Relaxed structures: P42/mnm CrO2(110) on Immm V3B4(001)

1 cell of CrO2(110) on 2 of V3B4(001), with [001] along [100]; the film is strained by +1.8% and −3.0% in the plane and +0.7% along its normal. The learned potential PET-MAD placed the film on the substrate, for up to three pairs of terminations. DFT then relaxed up to 6 Å on each side of the interface, with the rest of the substrate held and the rest of the film rigid, and the same atoms of each slab alone.

The interface (16 B, 8 Cr, 16 O and 12 V atoms), relaxed in r2SCAN+rVV10:
52
Lattice="2.9671 0 0 0 6.0437 0 0 0 38.4" pbc="T T F"
V 0.001 1.509 7.204
V 0.001 4.531 7.204
B 1.486 3.016 7.723
B 1.486 6.038 7.723
B 0 3.021 8.69
B 0 6.042 8.69
V 1.483 1.51 9.589
V 1.483 4.532 9.589
B 2.966 3.02 10.42
B 2.966 6.042 10.42
B 1.484 0 11.353
B 1.484 3.022 11.353
V 0 1.511 12.022
V 0 4.533 12.022
V 1.484 0 13.662
V 1.484 3.022 13.662
B 0 1.511 14.327
B 0 4.533 14.337
B 1.483 1.511 15.259
B 1.484 4.533 15.27
V 0 0.002 16.126
V 0 3.02 16.126
B 1.483 1.511 16.986
B 1.483 4.533 17.007
B 2.966 1.511 17.818
B 2.966 4.532 17.97
V 1.482 3.081 18.559
V 1.482 5.984 18.559
O 0 1.508 19.329
O 1.471 3.33 20.542
O 1.471 5.732 20.543
Cr 2.954 4.531 20.837
Cr 1.457 1.509 21.01
O 2.942 1.51 22.085
O 2.947 4.532 22.674
O 1.46 0.324 23.964
Cr 2.944 1.509 24.035
O 1.46 2.695 23.965
Cr 1.462 4.531 23.965
O 2.945 4.531 25.185
O 2.945 1.509 25.845
Cr 1.462 1.509 27.083
O 1.462 3.338 27.083
Cr 2.945 4.531 27.083
O 1.462 5.724 27.083
O 2.945 1.509 28.321
O 2.945 4.531 28.981
O 1.462 0.317 30.219
Cr 2.945 1.509 30.219
O 1.462 2.702 30.219
Cr 1.462 4.531 30.219
O 2.945 4.531 31.457

The strained slab of P42/mnm CrO2(110) alone (8 Cr and 16 O atoms), relaxed in r2SCAN+rVV10:
24
Lattice="2.9671 0 0 0 6.0437 0 0 0 25.6" pbc="T T F"
O 2.77 1.506 6.971
Cr 1.219 1.507 7.988
O 1.304 3.373 8.06
O 1.304 5.686 8.059
Cr 2.796 4.529 8.303
O 2.795 1.508 9.354
O 2.8 4.528 10.06
O 1.321 0.321 11.244
Cr 2.811 1.507 11.208
O 1.321 2.694 11.243
Cr 1.318 4.529 11.307
O 2.802 4.529 12.47
O 2.802 1.507 13.13
Cr 1.318 1.507 14.368
O 1.318 3.336 14.368
Cr 2.802 4.529 14.368
O 1.318 5.722 14.368
O 2.802 1.507 15.606
O 2.802 4.529 16.266
O 1.318 0.314 17.504
Cr 2.802 1.507 17.504
O 1.318 2.7 17.504
Cr 1.318 4.529 17.504
O 2.802 4.529 18.742
